Relaxed structures from a DFT study of the bcc Mo(001) / Ni-terminated CsCl-type NiAl(001) junction

They can include metastable forms and reference structures, such as a clean host or a free molecule. Learned potentials proposed many of the starting structures, and made any amorphous part.

The stack (Al15Mo28Ni20), relaxed in r2SCAN under constraints:
63
Lattice="6.3526 0 0 0 6.3526 0 0 0 34" pbc="T T F"
Mo 1.588 1.588 6.5
Mo 4.764 1.588 6.5
Mo 1.588 4.764 6.5
Mo 4.764 4.764 6.5
Mo 0 0 8.067
Mo 3.176 0 8.067
Mo 0 3.176 8.067
Mo 3.176 3.176 8.067
Mo 1.588 1.588 9.634
Mo 4.764 1.588 9.634
Mo 1.588 4.764 9.634
Mo 4.764 4.764 9.634
Mo 3.174 0.003 11.2
Mo 0.002 3.173 11.193
Mo 3.179 3.178 11.199
Mo 6.348 6.352 11.196
Mo 1.593 1.591 12.786
Mo 4.771 1.582 12.776
Mo 1.584 4.767 12.752
Mo 4.758 4.76 12.764
Mo 3.176 0.034 14.349
Mo 0.002 3.185 14.301
Mo 3.168 3.154 14.325
Mo 0.023 6.337 14.329
Mo 4.949 1.479 15.83
Mo 1.631 4.798 15.761
Mo 4.628 4.789 15.815
Mo 1.541 1.631 15.964
Ni 6.239 3.303 17.025
Ni 3.577 2.973 17.07
Ni 3.239 0.413 17.371
Ni 6.098 5.899 17.443
Ni 1.94 4.574 18.016
Al 5.18 1.498 18.745
Al 4.066 5.058 18.89
Al 1.386 0.184 19.096
Al 2.577 2.568 19.121
Al 0.108 3.949 19.257
Ni 3.332 0.733 20.507
Ni 5.767 5.898 20.504
Ni 0.689 1.973 20.59
Ni 4.567 3.244 20.575
Ni 2.091 4.553 20.592
Al 1.389 0.093 21.978
Al 5.177 1.371 22.01
Al 2.647 2.623 21.989
Al 0.118 3.935 22
Al 3.943 5.184 21.986
Ni 3.29 0.735 23.428
Ni 0.749 2.006 23.428
Ni 4.56 3.276 23.428
Ni 2.019 4.547 23.428
Ni 5.831 5.817 23.428
Al 1.384 0.1 24.875
Al 5.195 1.37 24.875
Al 2.654 2.641 24.875
Al 0.113 3.911 24.875
Al 3.925 5.182 24.875
Ni 3.29 0.735 26.322
Ni 0.749 2.006 26.322
Ni 4.56 3.276 26.322
Ni 2.019 4.547 26.322
Ni 5.831 5.817 26.322

The stack (Al15Mo28Ni20), relaxed in r2SCAN under constraints:
63
Lattice="6.3526 0 0 0 6.3526 0 0 0 34" pbc="T T F"
Mo 1.588 1.588 6.5
Mo 4.764 1.588 6.5
Mo 1.588 4.764 6.5
Mo 4.764 4.764 6.5
Mo 0 0 8.067
Mo 3.176 0 8.067
Mo 0 3.176 8.067
Mo 3.176 3.176 8.067
Mo 1.588 1.588 9.634
Mo 4.764 1.588 9.634
Mo 1.588 4.764 9.634
Mo 4.764 4.764 9.634
Mo 3.18 0.001 11.192
Mo 3.175 3.179 11.199
Mo 6.351 3.175 11.2
Mo 0 6.349 11.197
Mo 1.586 1.584 12.752
Mo 4.761 1.593 12.787
Mo 1.593 4.757 12.763
Mo 4.77 4.769 12.778
Mo 0.018 0.022 14.328
Mo 3.168 -0.001 14.301
Mo 3.196 3.168 14.329
Mo 6.318 3.177 14.349
Mo 1.545 1.626 15.763
Mo 1.564 4.625 15.82
Mo 4.877 4.955 15.832
Mo 4.719 1.541 15.965
Ni 3.046 6.241 17.023
Ni 3.389 3.581 17.071
Ni 5.951 3.237 17.359
Ni 0.459 6.087 17.459
Ni 1.786 1.942 18.014
Al 4.857 5.18 18.745
Al 1.294 4.061 18.898
Al 6.171 1.39 19.091
Al 3.788 2.579 19.123
Al 2.407 0.109 19.258
Ni 5.622 3.332 20.512
Ni 0.454 5.771 20.5
Ni 4.382 0.694 20.592
Ni 1.803 2.092 20.591
Ni 3.114 4.568 20.575
Al 2.42 0.118 21.999
Al 6.264 1.389 21.978
Al 3.731 2.649 21.992
Al 1.173 3.946 21.986
Al 4.985 5.179 22.011
Ni 4.35 0.749 23.428
Ni 1.809 2.02 23.428
Ni 5.621 3.29 23.428
Ni 3.08 4.561 23.428
Ni 0.539 5.831 23.428
Al 2.444 0.114 24.876
Al 6.256 1.384 24.876
Al 3.715 2.655 24.876
Al 1.174 3.926 24.876
Al 4.985 5.196 24.876
Ni 4.35 0.749 26.323
Ni 1.809 2.02 26.323
Ni 5.621 3.29 26.323
Ni 3.08 4.561 26.323
Ni 0.539 5.831 26.323

The stack (Al15Mo28Ni20), relaxed in r2SCAN under constraints:
63
Lattice="6.3526 0 0 0 6.3526 0 0 0 34" pbc="T T F"
Mo 1.588 1.588 6.5
Mo 4.764 1.588 6.5
Mo 1.588 4.764 6.5
Mo 4.764 4.764 6.5
Mo 0 0 8.067
Mo 3.176 0 8.067
Mo 0 3.176 8.067
Mo 3.176 3.176 8.067
Mo 1.588 1.588 9.634
Mo 4.764 1.588 9.634
Mo 1.588 4.764 9.634
Mo 4.764 4.764 9.634
Mo 3.181 0 11.196
Mo 3.176 3.181 11.193
Mo 6.351 3.175 11.2
Mo 0.003 6.35 11.201
Mo 1.593 1.586 12.753
Mo 4.772 1.593 12.764
Mo 1.585 4.761 12.788
Mo 4.76 4.771 12.777
Mo 3.155 0.016 14.329
Mo 0.01 3.199 14.325
Mo 3.177 3.168 14.302
Mo 0.001 6.32 14.352
Mo 1.55 1.553 15.763
Mo 4.9 1.566 15.816
Mo 4.578 4.874 15.83
Mo 1.637 4.724 15.965
Ni 3.292 3.051 17.028
Ni 5.957 3.385 17.065
Ni 6.288 5.945 17.361
Ni 3.438 0.459 17.457
Ni 1.235 1.781 18.015
Al 4.344 4.856 18.745
Al 5.46 1.298 18.888
Al 0.593 3.784 19.124
Al 1.784 6.167 19.093
Al 3.063 2.407 19.26
Ni 3.756 0.454 20.501
Ni 6.192 5.62 20.51
Ni 1.08 1.8 20.591
Ni 4.958 3.112 20.575
Ni 2.478 4.38 20.592
Al 5.579 1.17 21.986
Al 3.054 2.419 22
Al 0.523 3.73 21.99
Al 4.346 4.984 22.01
Al 1.783 6.262 21.978
Ni 3.693 0.537 23.428
Ni 1.152 1.807 23.428
Ni 4.963 3.078 23.428
Ni 2.422 4.348 23.428
Ni 6.234 5.619 23.428
Al 5.598 1.172 24.875
Al 3.057 2.443 24.875
Al 0.516 3.713 24.875
Al 4.328 4.984 24.875
Al 1.787 6.254 24.875
Ni 3.693 0.537 26.322
Ni 1.152 1.807 26.322
Ni 4.963 3.078 26.322
Ni 2.422 4.348 26.322
Ni 6.234 5.619 26.322

The stack (Al15Mo29Ni20), relaxed in r2SCAN under constraints:
64
Lattice="6.3526 0 0 0 6.3526 0 0 0 34" pbc="T T F"
Mo 1.588 1.588 6.5
Mo 4.764 1.588 6.5
Mo 1.588 4.764 6.5
Mo 4.764 4.764 6.5
Mo 0 0 8.067
Mo 3.176 0 8.067
Mo 0 3.176 8.067
Mo 3.176 3.176 8.067
Mo 1.588 1.588 9.634
Mo 4.764 1.588 9.634
Mo 1.588 4.764 9.634
Mo 4.764 4.764 9.634
Mo 0.001 3.178 11.196
Mo 3.178 3.173 11.181
Mo 0 6.351 11.172
Mo 3.17 6.352 11.205
Mo 4.749 1.593 12.736
Mo 4.751 4.755 12.742
Mo 1.599 1.601 12.79
Mo 1.591 4.765 12.787
Mo 6.3 0.05 14.212
Mo 3.217 3.121 14.285
Mo 0.066 3.182 14.338
Mo 3.132 6.301 14.398
Mo 4.852 1.533 15.837
Mo 4.713 4.634 15.761
Mo 1.702 1.66 15.989
Mo 0.692 5.724 16.501
Mo 2.487 4.036 16.854
Ni 0.077 3.288 17.092
Ni 3.179 0.094 17.309
Ni 4.021 2.48 17.997
Ni 6.178 1.08 18.051
Ni 5.066 5.047 18.164
Al 1.908 1.868 19.055
Al 0.777 5.578 19.295
Al 3.192 4.391 19.449
Al 4.374 0.557 19.472
Al 5.783 3.115 19.462
Ni 0.102 1.19 20.792
Ni 3.76 2.444 20.842
Ni 1.314 3.741 20.887
Ni 5.137 5.017 20.868
Ni 2.524 6.285 20.914
Al 4.484 0.567 22.288
Al 1.92 1.834 22.305
Al 5.733 3.082 22.283
Al 3.215 4.372 22.303
Al 0.651 5.641 22.307
Ni 0.024 1.192 23.729
Ni 3.835 2.462 23.729
Ni 1.294 3.733 23.729
Ni 5.106 5.003 23.729
Ni 2.565 6.274 23.729
Al 4.471 0.556 25.176
Al 1.93 1.827 25.176
Al 5.741 3.097 25.176
Al 3.2 4.368 25.176
Al 0.659 5.638 25.176
Ni 0.024 1.192 26.624
Ni 3.835 2.462 26.624
Ni 1.294 3.733 26.624
Ni 5.106 5.003 26.624
Ni 2.565 6.274 26.624

The stack (Al15Mo27Ni20), relaxed in r2SCAN under constraints:
62
Lattice="6.3526 0 0 0 6.3526 0 0 0 34" pbc="T T F"
Mo 1.588 1.588 6.5
Mo 4.764 1.588 6.5
Mo 1.588 4.764 6.5
Mo 4.764 4.764 6.5
Mo 0 0 8.067
Mo 3.176 0 8.067
Mo 0 3.176 8.067
Mo 3.176 3.176 8.067
Mo 1.588 1.588 9.634
Mo 4.764 1.588 9.634
Mo 1.588 4.764 9.634
Mo 4.764 4.764 9.634
Mo 3.178 0.006 11.203
Mo -0.001 3.17 11.201
Mo 3.172 3.178 11.202
Mo 0.006 6.35 11.201
Mo 4.766 4.765 12.713
Mo 1.587 1.588 12.792
Mo 4.765 1.588 12.756
Mo 1.59 4.764 12.756
Mo 0.02 0.035 14.341
Mo 3.141 0.022 14.346
Mo 3.155 3.139 14.344
Mo 0.035 3.156 14.34
Mo 4.76 4.766 15.604
Mo 4.759 1.589 15.798
Mo 1.589 4.757 15.797
Ni 1.611 1.598 16.555
Ni 5.829 3.201 17.151
Ni 3.203 3.73 17.184
Ni 6.332 5.825 17.151
Ni 3.737 6.331 17.187
Al 6.045 1.16 18.601
Al 3.491 2.013 18.603
Al 1.163 3.476 18.608
Al 2.016 6.032 18.594
Al 4.788 4.758 18.673
Ni 4.108 0.283 20.085
Ni 5.435 2.885 20.094
Ni 2.9 4.096 20.082
Ni 0.299 5.421 20.097
Ni 1.593 1.577 20.198
Al 6.019 0.951 21.547
Al 3.521 2.215 21.545
Al 0.967 3.508 21.547
Al 2.229 6.008 21.547
Al 4.771 4.76 21.56
Ni 4.136 0.313 22.995
Ni 1.595 1.583 22.995
Ni 5.406 2.854 22.995
Ni 2.865 4.124 22.995
Ni 0.324 5.395 22.995
Al 6.042 0.948 24.442
Al 3.5 2.219 24.442
Al 0.959 3.489 24.442
Al 4.771 4.76 24.442
Al 2.23 6.03 24.442
Ni 4.136 0.313 25.889
Ni 1.595 1.583 25.889
Ni 5.406 2.854 25.889
Ni 2.865 4.124 25.889
Ni 0.324 5.395 25.889

The stack (Al15Mo28Ni20, net moment 5.8 μB), relaxed in r2SCAN under constraints:
63
Lattice="6.3526 0 0 0 6.3526 0 0 0 34" pbc="T T F"
Mo 1.588 1.588 6.5
Mo 4.764 1.588 6.5
Mo 1.588 4.764 6.5
Mo 4.764 4.764 6.5
Mo 0 0 8.067
Mo 3.176 0 8.067
Mo 0 3.176 8.067
Mo 3.176 3.176 8.067
Mo 1.588 1.588 9.634
Mo 4.764 1.588 9.634
Mo 1.588 4.764 9.634
Mo 4.764 4.764 9.634
Mo 3.179 0.001 11.193
Mo 3.175 3.178 11.2
Mo 6.35 3.174 11.201
Mo 6.352 6.349 11.199
Mo 1.586 1.583 12.754
Mo 4.761 1.592 12.79
Mo 1.592 4.756 12.766
Mo 4.769 4.77 12.78
Mo 0.017 0.022 14.331
Mo 3.195 3.167 14.33
Mo 3.167 6.352 14.304
Mo 6.316 3.176 14.352
Mo 1.548 1.629 15.765
Mo 1.561 4.622 15.821
Mo 4.877 4.955 15.835
Mo 4.718 1.536 15.967
Ni 3.042 6.233 17.027
Ni 3.388 3.575 17.069
Ni 5.947 3.233 17.363
Ni 0.455 6.093 17.455
Ni 1.785 1.94 18.019
Al 4.857 5.179 18.748
Al 1.297 4.065 18.891
Al 6.171 1.388 19.097
Al 3.789 2.579 19.124
Al 2.408 0.11 19.262
Ni 5.622 3.331 20.513
Ni 0.455 5.768 20.504
Ni 4.383 0.692 20.595
Ni 1.804 2.093 20.595
Ni 3.113 4.568 20.578
Al 2.42 0.118 22
Al 6.264 1.389 21.98
Al 3.732 2.649 21.992
Al 1.172 3.945 21.987
Al 4.986 5.178 22.012
Ni 4.35 0.749 23.428
Ni 1.809 2.02 23.428
Ni 5.621 3.29 23.428
Ni 3.08 4.561 23.428
Ni 0.539 5.831 23.428
Al 2.444 0.114 24.876
Al 6.256 1.384 24.876
Al 3.715 2.655 24.876
Al 1.174 3.926 24.876
Al 4.985 5.196 24.876
Ni 4.35 0.749 26.323
Ni 1.809 2.02 26.323
Ni 5.621 3.29 26.323
Ni 3.08 4.561 26.323
Ni 0.539 5.831 26.323

One of the parted halves (Al15Ni20), relaxed in r2SCAN with the first 15 atoms held:
35
Lattice="6.3526 0 0 0 6.3526 0 0 0 34" pbc="T T F"
Ni 4.35 0.749 23.428
Ni 1.809 2.02 23.428
Ni 5.621 3.29 23.428
Ni 3.08 4.561 23.428
Ni 0.539 5.831 23.428
Al 2.444 0.114 24.876
Al 6.256 1.384 24.876
Al 3.715 2.655 24.876
Al 1.174 3.926 24.876
Al 4.985 5.196 24.876
Ni 4.35 0.749 26.323
Ni 1.809 2.02 26.323
Ni 5.621 3.29 26.323
Ni 3.08 4.561 26.323
Ni 0.539 5.831 26.323
Ni 4.35 0.75 17.744
Ni 1.808 2.019 17.744
Ni 5.62 3.29 17.744
Ni 3.079 4.561 17.744
Ni 0.54 5.833 17.744
Al 2.445 0.114 19.042
Al 6.256 1.385 19.043
Al 3.714 2.656 19.042
Al 1.174 3.926 19.041
Al 4.985 5.196 19.041
Ni 4.35 0.75 20.576
Ni 1.809 2.02 20.576
Ni 5.62 3.291 20.576
Ni 3.079 4.561 20.576
Ni 0.538 5.831 20.576
Al 2.444 0.114 21.987
Al 6.256 1.385 21.987
Al 3.715 2.655 21.987
Al 1.174 3.926 21.988
Al 4.985 5.196 21.987

One of the parted halves (Al15Ni20, net moment 3.6 μB), relaxed in r2SCAN with the first 15 atoms held:
35
Lattice="6.3526 0 0 0 6.3526 0 0 0 34" pbc="T T F"
Ni 4.35 0.749 23.428
Ni 1.809 2.02 23.428
Ni 5.621 3.29 23.428
Ni 3.08 4.561 23.428
Ni 0.539 5.831 23.428
Al 2.444 0.114 24.876
Al 6.256 1.384 24.876
Al 3.715 2.655 24.876
Al 1.174 3.926 24.876
Al 4.985 5.196 24.876
Ni 4.35 0.749 26.323
Ni 1.809 2.02 26.323
Ni 5.621 3.29 26.323
Ni 3.08 4.561 26.323
Ni 0.539 5.831 26.323
Ni 4.35 0.749 17.743
Ni 1.81 2.019 17.742
Ni 5.62 3.29 17.743
Ni 3.08 4.56 17.743
Ni 0.539 5.831 17.743
Al 2.445 0.114 19.048
Al 6.256 1.384 19.048
Al 3.715 2.655 19.048
Al 1.174 3.925 19.048
Al 4.986 5.196 19.048
Ni 4.351 0.749 20.575
Ni 1.81 2.02 20.575
Ni 5.62 3.29 20.575
Ni 3.08 4.561 20.575
Ni 0.539 5.831 20.574
Al 2.444 0.114 21.988
Al 6.256 1.384 21.988
Al 3.715 2.655 21.988
Al 1.174 3.925 21.988
Al 4.986 5.196 21.988
